Relaxed surfaces of Ca5V3O13 (P63/m)

Miller indices refer to the conventional cell with roughly a = 9.8 Å, c = 7.0 Å. A slab's termination, or an adsorbate's site, needn't be the most stable one. Unless it was free, the lattice is the bulk crystal's, which may come from another functional.

A (10-11) slab (20 Ca, 52 O and 12 V atoms), relaxed in r2SCAN with the first 46 atoms held:
84
Lattice="9.871 0 0 4.9355 10.9727 0 0 0 26.874" pbc="T T F"
O 6.956 5.137 10.576
Ca 1.317 1.636 10.704
Ca 8.554 6.989 10.811
O 2.915 3.489 10.939
V 7.729 0.749 11.418
O 4.569 6.302 11.364
O 3.297 0.607 11.532
Ca 4.935 8.701 11.665
O 7.759 2.405 11.811
O 11.983 7.906 11.799
O 6.207 0.113 11.929
V 6.037 5.594 11.934
O 9.068 8.966 11.91
Ca 12.306 5.48 12.025
O 9.871 5.391 12.097
O 13.964 10.874 12.1
Ca 4.935 2.105 12.558
V 8.179 10.235 12.614
O 6.956 6.823 12.671
O 10.674 2.287 12.869
O 5.744 4.292 12.981
O 6.586 9.783 12.978
Ca 10.989 9.235 13.419
Ca 8.753 3.704 13.455
O 3.285 3.156 13.896
O 4.127 8.646 13.893
O 9.068 10.652 14.005
O 2.915 6.116 14.203
V 1.692 2.703 14.26
Ca 4.935 10.834 14.316
O 5.778 2.065 14.774
Ca 7.436 7.458 14.849
O 9.871 7.547 14.777
O 8.599 1.853 14.945
V 3.834 7.345 14.94
O 10.674 3.973 14.964
O 7.759 5.032 15.075
O 11.983 10.533 15.063
Ca 4.935 4.238 15.209
O 1.638 1.358 15.342
V 7.078 1.217 15.456
O 5.302 6.636 15.51
O 6.956 9.45 15.935
Ca 11.188 5.949 16.063
Ca 3.619 0.329 16.17
O 12.786 7.802 16.298
O 5.704 9.229 7.548
Ca 14.058 10.661 8.459
O 8.263 9.776 8.605
O 4.653 4.3 8.666
O 2.857 2.003 8.757
V 6.706 9.289 8.903
O 9.284 2.047 9.132
Ca 4.665 6.509 9.067
O 10.508 8.492 9.535
O 13.443 8.647 9.535
V 3.854 3.054 9.557
Ca 7.152 3.083 9.585
O 7.502 0.629 9.708
O 12.176 6.247 9.684
O 6.601 7.769 9.783
O 5.877 10.434 9.925
Ca 9.809 10.72 9.929
V 11.97 7.874 10.085
O 5.217 2.128 10.182
O 14.525 10.811 16.692
V 7.772 5.065 16.789
Ca 9.933 2.218 16.945
O 3.994 2.504 16.949
O 3.27 5.17 17.091
O 7.304 1.337 17.166
O 7.566 6.692 17.19
O 6.299 4.291 17.339
O 9.234 4.446 17.339
V 6.017 9.884 17.317
Ca 12.59 9.855 17.289
O 10.458 10.891 17.742
Ca 5.206 6.429 17.807
V 3.165 3.65 17.971
O 7.014 10.935 18.117
O 5.218 8.638 18.208
O 1.608 3.163 18.27
Ca 5.684 2.278 18.415
O 4.167 3.71 19.326

A (10-11) slab with H added as an adsorbate (20 Ca, 1 H, 52 O and 12 V atoms, net moment 1 μB), relaxed in r2SCAN with the first 62 atoms held:
85
Lattice="9.871 0 0 4.9355 10.9727 0 0 0 26.874" pbc="T T F"
O 5.704 9.229 6.298
Ca 14.058 10.661 7.209
O 4.653 4.3 7.416
O 8.263 9.776 7.355
O 2.857 2.003 7.507
V 6.706 9.289 7.653
Ca 4.665 6.509 7.817
O 9.284 2.047 7.882
V 3.854 3.054 8.307
Ca 7.152 3.083 8.335
O 10.508 8.492 8.285
O 13.443 8.647 8.285
O 12.176 6.247 8.434
O 7.502 0.629 8.458
O 6.601 7.769 8.533
O 5.877 10.434 8.675
Ca 9.809 10.72 8.679
V 11.97 7.874 8.835
O 5.217 2.128 8.932
O 6.956 5.137 9.326
Ca 1.317 1.636 9.454
Ca 8.554 6.989 9.561
O 2.915 3.489 9.689
O 4.569 6.302 10.114
V 7.729 0.749 10.168
O 3.297 0.607 10.282
Ca 4.935 8.701 10.415
O 11.983 7.906 10.549
O 7.759 2.405 10.561
O 6.207 0.113 10.679
V 6.037 5.594 10.684
O 9.068 8.966 10.66
O 9.871 5.391 10.847
Ca 12.306 5.48 10.775
O 13.964 10.874 10.85
Ca 4.935 2.105 11.308
O 6.956 6.823 11.421
V 8.179 10.235 11.364
O 10.674 2.287 11.619
O 5.744 4.292 11.731
O 6.586 9.783 11.728
Ca 8.753 3.704 12.205
Ca 10.989 9.235 12.169
O 3.285 3.156 12.646
O 4.127 8.646 12.643
O 9.068 10.652 12.755
V 1.692 2.703 13.01
O 2.915 6.116 12.953
Ca 4.935 10.834 13.066
O 5.778 2.065 13.524
O 9.871 7.547 13.527
Ca 7.436 7.458 13.599
O 8.599 1.853 13.695
O 10.674 3.973 13.714
V 3.834 7.345 13.69
O 7.759 5.032 13.825
O 11.983 10.533 13.813
Ca 4.935 4.238 13.959
O 1.638 1.358 14.092
V 7.078 1.217 14.206
O 5.302 6.636 14.26
O 6.956 9.45 14.685
Ca 11.163 5.878 14.812
Ca 3.528 0.295 14.99
O 12.708 7.832 15.009
V 7.775 5.046 15.538
O 14.496 10.758 15.467
Ca 9.894 2.186 15.697
O 3.989 2.462 15.699
O 3.272 5.137 15.838
O 7.313 1.331 15.905
O 7.563 6.667 15.953
Ca 12.47 9.868 16.02
O 6.307 4.257 16.084
O 9.247 4.436 16.078
V 5.991 9.833 16.076
Ca 5.214 6.371 16.566
V 3.164 3.613 16.716
O 10.271 10.729 16.675
O 6.992 10.873 16.898
O 1.605 3.122 17.007
O 5.254 8.565 16.967
Ca 5.674 2.201 17.146
H 9.643 10.259 17.235
O 4.169 3.661 18.07

A (10-11) slab with CH3 added as an adsorbate (1 C, 20 Ca, 3 H, 52 O and 12 V atoms, net moment 1 μB), relaxed in r2SCAN with the first 62 atoms held:
88
Lattice="9.871 0 0 4.9355 10.9727 0 0 0 26.874" pbc="T T F"
O 5.704 9.229 6.298
Ca 14.058 10.661 7.209
O 4.653 4.3 7.416
O 8.263 9.776 7.355
O 2.857 2.003 7.507
V 6.706 9.289 7.653
Ca 4.665 6.509 7.817
O 9.284 2.047 7.882
V 3.854 3.054 8.307
Ca 7.152 3.083 8.335
O 10.508 8.492 8.285
O 13.443 8.647 8.285
O 12.176 6.247 8.434
O 7.502 0.629 8.458
O 6.601 7.769 8.533
O 5.877 10.434 8.675
Ca 9.809 10.72 8.679
V 11.97 7.874 8.835
O 5.217 2.128 8.932
O 6.956 5.137 9.326
Ca 1.317 1.636 9.454
Ca 8.554 6.989 9.561
O 2.915 3.489 9.689
O 4.569 6.302 10.114
V 7.729 0.749 10.168
O 3.297 0.607 10.282
Ca 4.935 8.701 10.415
O 11.983 7.906 10.549
O 7.759 2.405 10.561
O 6.207 0.113 10.679
V 6.037 5.594 10.684
O 9.068 8.966 10.66
O 9.871 5.391 10.847
Ca 12.306 5.48 10.775
O 13.964 10.874 10.85
Ca 4.935 2.105 11.308
O 6.956 6.823 11.421
V 8.179 10.235 11.364
O 10.674 2.287 11.619
O 5.744 4.292 11.731
O 6.586 9.783 11.728
Ca 8.753 3.704 12.205
Ca 10.989 9.235 12.169
O 3.285 3.156 12.646
O 4.127 8.646 12.643
O 9.068 10.652 12.755
V 1.692 2.703 13.01
O 2.915 6.116 12.953
Ca 4.935 10.834 13.066
O 5.778 2.065 13.524
O 9.871 7.547 13.527
Ca 7.436 7.458 13.599
O 8.599 1.853 13.695
O 10.674 3.973 13.714
V 3.834 7.345 13.69
O 7.759 5.032 13.825
O 11.983 10.533 13.813
Ca 4.935 4.238 13.959
O 1.638 1.358 14.092
V 7.078 1.217 14.206
O 5.302 6.636 14.26
O 6.956 9.45 14.685
Ca 11.17 5.874 14.814
Ca 3.526 0.286 14.999
O 12.708 7.824 15.01
O 14.468 10.738 15.431
V 7.773 5.04 15.538
Ca 9.908 2.166 15.708
O 3.992 2.446 15.716
O 3.286 5.129 15.832
O 7.305 1.335 15.908
O 7.57 6.664 15.956
Ca 12.455 9.861 16.011
O 6.3 4.26 16.085
O 9.236 4.414 16.081
V 5.969 9.845 16.061
Ca 5.217 6.382 16.564
O 10.281 10.654 16.608
V 3.17 3.613 16.72
H 9.044 8.957 16.779
O 6.918 10.942 16.868
O 1.607 3.143 17.009
O 5.261 8.577 16.975
Ca 5.682 2.215 17.149
C 9.776 9.558 17.34
H 10.581 8.846 17.637
O 4.174 3.663 18.076
H 9.283 9.857 18.272

A (10-11) slab (20 Ca, 52 O and 12 V atoms), relaxed in r2SCAN with the first 62 atoms held:
84
Lattice="9.871 0 0 4.9355 10.9727 0 0 0 26.874" pbc="T T F"
O 5.704 9.229 6.298
Ca 14.058 10.661 7.209
O 4.653 4.3 7.416
O 8.263 9.776 7.355
O 2.857 2.003 7.507
V 6.706 9.289 7.653
Ca 4.665 6.509 7.817
O 9.284 2.047 7.882
V 3.854 3.054 8.307
Ca 7.152 3.083 8.335
O 10.508 8.492 8.285
O 13.443 8.647 8.285
O 12.176 6.247 8.434
O 7.502 0.629 8.458
O 6.601 7.769 8.533
O 5.877 10.434 8.675
Ca 9.809 10.72 8.679
V 11.97 7.874 8.835
O 5.217 2.128 8.932
O 6.956 5.137 9.326
Ca 1.317 1.636 9.454
Ca 8.554 6.989 9.561
O 2.915 3.489 9.689
O 4.569 6.302 10.114
V 7.729 0.749 10.168
O 3.297 0.607 10.282
Ca 4.935 8.701 10.415
O 11.983 7.906 10.549
O 7.759 2.405 10.561
O 6.207 0.113 10.679
V 6.037 5.594 10.684
O 9.068 8.966 10.66
O 9.871 5.391 10.847
Ca 12.306 5.48 10.775
O 13.964 10.874 10.85
Ca 4.935 2.105 11.308
O 6.956 6.823 11.421
V 8.179 10.235 11.364
O 10.674 2.287 11.619
O 5.744 4.292 11.731
O 6.586 9.783 11.728
Ca 8.753 3.704 12.205
Ca 10.989 9.235 12.169
O 3.285 3.156 12.646
O 4.127 8.646 12.643
O 9.068 10.652 12.755
V 1.692 2.703 13.01
O 2.915 6.116 12.953
Ca 4.935 10.834 13.066
O 5.778 2.065 13.524
O 9.871 7.547 13.527
Ca 7.436 7.458 13.599
O 8.599 1.853 13.695
O 10.674 3.973 13.714
V 3.834 7.345 13.69
O 7.759 5.032 13.825
O 11.983 10.533 13.813
Ca 4.935 4.238 13.959
O 1.638 1.358 14.092
V 7.078 1.217 14.206
O 5.302 6.636 14.26
O 6.956 9.45 14.685
Ca 11.16 5.885 14.808
Ca 3.548 0.312 15.01
O 12.703 7.829 15.004
O 14.504 10.783 15.436
V 7.774 5.056 15.537
Ca 9.927 2.198 15.702
O 3.99 2.494 15.716
O 3.271 5.163 15.828
O 7.296 1.329 15.92
O 7.566 6.679 15.949
Ca 12.544 9.845 16.026
O 6.302 4.279 16.085
O 9.239 4.435 16.081
V 5.988 9.855 16.062
O 10.434 10.894 16.532
Ca 5.211 6.393 16.568
V 3.165 3.652 16.722
O 5.205 8.602 16.947
O 6.965 10.918 16.879
O 1.607 3.163 17.017
Ca 5.688 2.279 17.173
O 4.173 3.733 18.075
